Relaxed structures: LaPdIn4Ga2

One point defect at a time was put into LaPdIn4Ga2: H interstitial; O interstitial; C interstitial. The perfect cell has 32 atoms. Its lattice was held, and the atoms relaxed.

LaPdIn4Ga2 (P4/mmm), relaxed in r2SCAN+D3(BJ):
{"group": "P4/mmm", "cell": {"a": 4.565, "c": 8.588}, "sites": [["Ga", "2h", 0.5, 0.5, 0.1385], ["In", "4i", 0, 0.5, 0.3226], ["La", "1a", 0, 0, 0], ["Pd", "1b", 0, 0, 0.5]]}

A neutral O interstitial in LaPdIn4Ga2 (P4/mmm), 32-atom cell, relaxed in r2SCAN:
33
Lattice="0 9.1906 0 -9.1906 0 0 4.5953 4.5953 8.6237" pbc="T T T"
O -0.403 2.367 0.845
Ga -2.366 2.367 1.068
Ga -6.547 2.367 1.165
Ga -6.839 6.963 1.185
Ga -2.255 6.963 1.189
In -2.301 4.625 2.75
In -6.865 4.675 2.738
In 0.021 6.963 2.727
In -6.865 9.25 2.738
In -2.301 9.3 2.75
In -4.524 6.963 2.772
In -4.487 2.367 2.872
In 0.328 2.367 2.92
Pd -0.02 4.641 4.256
Pd -4.593 4.675 4.316
Pd -4.593 9.25 4.316
Pd -0.02 9.285 4.256
In -0.108 6.963 5.726
In 2.274 4.638 5.776
In -2.297 4.66 5.814
In -4.66 6.963 5.823
In -2.297 9.265 5.814
In 2.274 9.287 5.776
In -4.617 11.558 5.87
In -0.039 11.558 5.896
Ga 2.084 6.963 7.276
Ga -2.323 6.963 7.4
Ga -2.342 11.558 7.43
Ga 2.295 11.558 7.428
La 0.035 4.643 8.583
La -4.604 4.791 8.584
La -4.604 9.134 8.584
La 0.035 9.282 8.583

A neutral O interstitial in LaPdIn4Ga2 (P4/mmm), 32-atom cell, relaxed in PBEsol:
33
Lattice="0 9.1079 0 -9.1079 0 0 4.554 4.554 8.5736" pbc="T T T"
O -0.36 2.346 0.782
Ga -2.342 2.346 1.073
Ga -6.515 2.346 1.157
Ga -6.775 6.9 1.178
Ga -2.235 6.9 1.186
In -6.807 4.628 2.719
In -2.271 4.579 2.728
In -4.488 6.9 2.749
In 0.026 6.9 2.709
In -6.807 9.171 2.719
In -2.271 9.221 2.728
In -4.459 2.346 2.843
In 0.279 2.346 2.899
Pd -0.015 4.605 4.243
Pd -0.015 9.195 4.243
Pd -4.55 4.632 4.287
Pd -4.55 9.168 4.287
In -0.104 6.9 5.709
In -2.276 4.616 5.786
In 2.257 4.596 5.753
In -4.616 6.9 5.793
In -2.276 9.184 5.786
In 2.257 9.203 5.753
In -4.576 11.454 5.834
In -0.035 11.454 5.874
Ga 2.073 6.9 7.249
Ga -2.304 6.9 7.356
Ga -2.325 11.454 7.39
Ga 2.274 11.454 7.391
La 0.031 4.605 8.538
La -4.561 4.729 8.521
La -4.561 9.071 8.521
La 0.031 9.195 8.538

A neutral O interstitial in LaPdIn4Ga2 (P4/mmm), 32-atom cell, relaxed in r2SCAN+D3(BJ):
33
Lattice="0 9.1292 0 -9.1292 0 0 4.5646 4.5646 8.5882" pbc="T T T"
O -0.39 2.351 0.833
Ga -2.346 2.351 1.064
Ga -6.509 2.351 1.161
Ga -6.798 6.916 1.178
Ga -2.243 6.916 1.183
In -6.821 4.643 2.724
In -2.284 4.594 2.734
In 0.02 6.916 2.714
In -6.821 9.189 2.724
In -2.284 9.238 2.734
In -4.498 6.916 2.758
In -4.456 2.351 2.853
In 0.315 2.351 2.906
Pd -0.02 4.612 4.241
Pd -0.02 9.22 4.241
Pd -4.563 4.644 4.297
Pd -4.563 9.188 4.297
In -0.107 6.916 5.709
In -2.282 4.629 5.793
In 2.259 4.608 5.757
In -4.628 6.916 5.805
In -2.282 9.203 5.793
In 2.259 9.224 5.757
In -4.585 11.481 5.844
In -0.035 11.481 5.874
Ga 2.074 6.916 7.251
Ga -2.31 6.916 7.373
Ga -2.324 11.481 7.4
Ga 2.282 11.481 7.398
La 0.033 4.615 8.549
La -4.571 4.74 8.545
La -4.571 9.092 8.545
La 0.033 9.218 8.549

A neutral C interstitial in LaPdIn4Ga2 (P4/mmm), 32-atom cell, relaxed in r2SCAN:
33
Lattice="0 9.1906 0 -9.1906 0 0 4.5953 4.5953 8.6237" pbc="T T T"
La -4.675 4.595 0.041
La -0.06 4.595 0.041
La -4.715 9.191 0.026
La -0.02 9.191 0.026
Ga -2.367 2.328 1.201
Ga -2.367 6.862 1.201
Ga -6.963 2.22 1.279
Ga -6.963 6.971 1.279
In -2.367 9.191 2.658
In -4.657 2.319 2.819
In -0.078 2.319 2.819
In -4.657 6.872 2.819
In -0.078 6.872 2.819
In -6.963 9.191 2.833
In -6.963 4.595 2.859
In -2.367 4.595 2.869
Pd -4.684 9.191 4.281
Pd -0.051 9.191 4.281
Pd -4.654 4.595 4.372
Pd -0.081 4.595 4.372
In -2.367 9.191 5.578
In -2.367 4.595 5.945
In 2.228 4.595 5.885
In -4.642 6.897 5.866
In -0.093 6.897 5.866
In 2.228 9.191 5.86
In -4.642 11.484 5.866
In -0.093 11.484 5.866
Ga 2.228 6.878 7.432
Ga 2.228 11.503 7.432
Ga -2.367 7.095 7.508
Ga -2.367 11.286 7.508
C -2.367 9.191 7.848

A neutral C interstitial in LaPdIn4Ga2 (P4/mmm), 32-atom cell, relaxed in PBEsol:
33
Lattice="0 9.1079 0 -9.1079 0 0 4.554 4.554 8.5736" pbc="T T T"
La -4.612 4.554 0.05
La -0.08 4.554 0.05
La -4.667 9.108 0.028
La -0.025 9.108 0.028
Ga -2.346 2.313 1.195
Ga -2.346 6.795 1.195
Ga -6.9 2.209 1.259
Ga -6.9 6.899 1.259
In -2.346 9.108 2.637
In -4.616 2.3 2.795
In -0.076 2.3 2.795
In -6.9 4.554 2.831
In -4.616 6.808 2.795
In -0.076 6.808 2.795
In -6.9 9.108 2.8
In -2.346 4.554 2.853
Pd -4.614 4.554 4.35
Pd -0.078 4.554 4.35
Pd -4.645 9.108 4.25
Pd -0.047 9.108 4.25
In -2.346 9.108 5.553
In -4.603 6.84 5.837
In -0.089 6.84 5.837
In 2.208 9.108 5.83
In -4.603 11.376 5.837
In -0.089 11.376 5.837
In -2.346 4.554 5.923
In 2.208 4.554 5.859
Ga 2.208 6.817 7.393
Ga 2.208 11.399 7.393
Ga -2.346 7.023 7.456
Ga -2.346 11.193 7.456
C -2.346 9.108 7.825

A neutral C interstitial in LaPdIn4Ga2 (P4/mmm), 32-atom cell, relaxed in r2SCAN+D3(BJ):
33
Lattice="0 9.1292 0 -9.1292 0 0 4.5646 4.5646 8.5882" pbc="T T T"
La -4.624 4.565 0.04
La -0.079 4.565 0.04
La -4.683 9.129 0.023
La -0.02 9.129 0.023
Ga -2.351 2.308 1.196
Ga -2.351 6.821 1.196
Ga -6.916 2.207 1.269
Ga -6.916 6.922 1.269
In -2.351 9.129 2.652
In -4.626 2.303 2.802
In -0.077 2.303 2.802
In -6.916 4.565 2.838
In -4.626 6.826 2.802
In -0.077 6.826 2.802
In -6.916 9.129 2.817
In -2.351 4.565 2.85
Pd -4.653 9.129 4.267
Pd -0.05 9.129 4.267
Pd -4.623 4.565 4.352
Pd -0.08 4.565 4.352
In -2.351 9.129 5.569
In -4.613 6.851 5.845
In -0.09 6.851 5.845
In 2.213 9.129 5.84
In -4.613 11.407 5.845
In -0.09 11.407 5.845
In -2.351 4.565 5.92
In 2.213 4.565 5.86
Ga 2.213 6.83 7.403
Ga 2.213 11.428 7.403
Ga -2.351 7.039 7.476
Ga -2.351 11.219 7.476
C -2.351 9.129 7.84
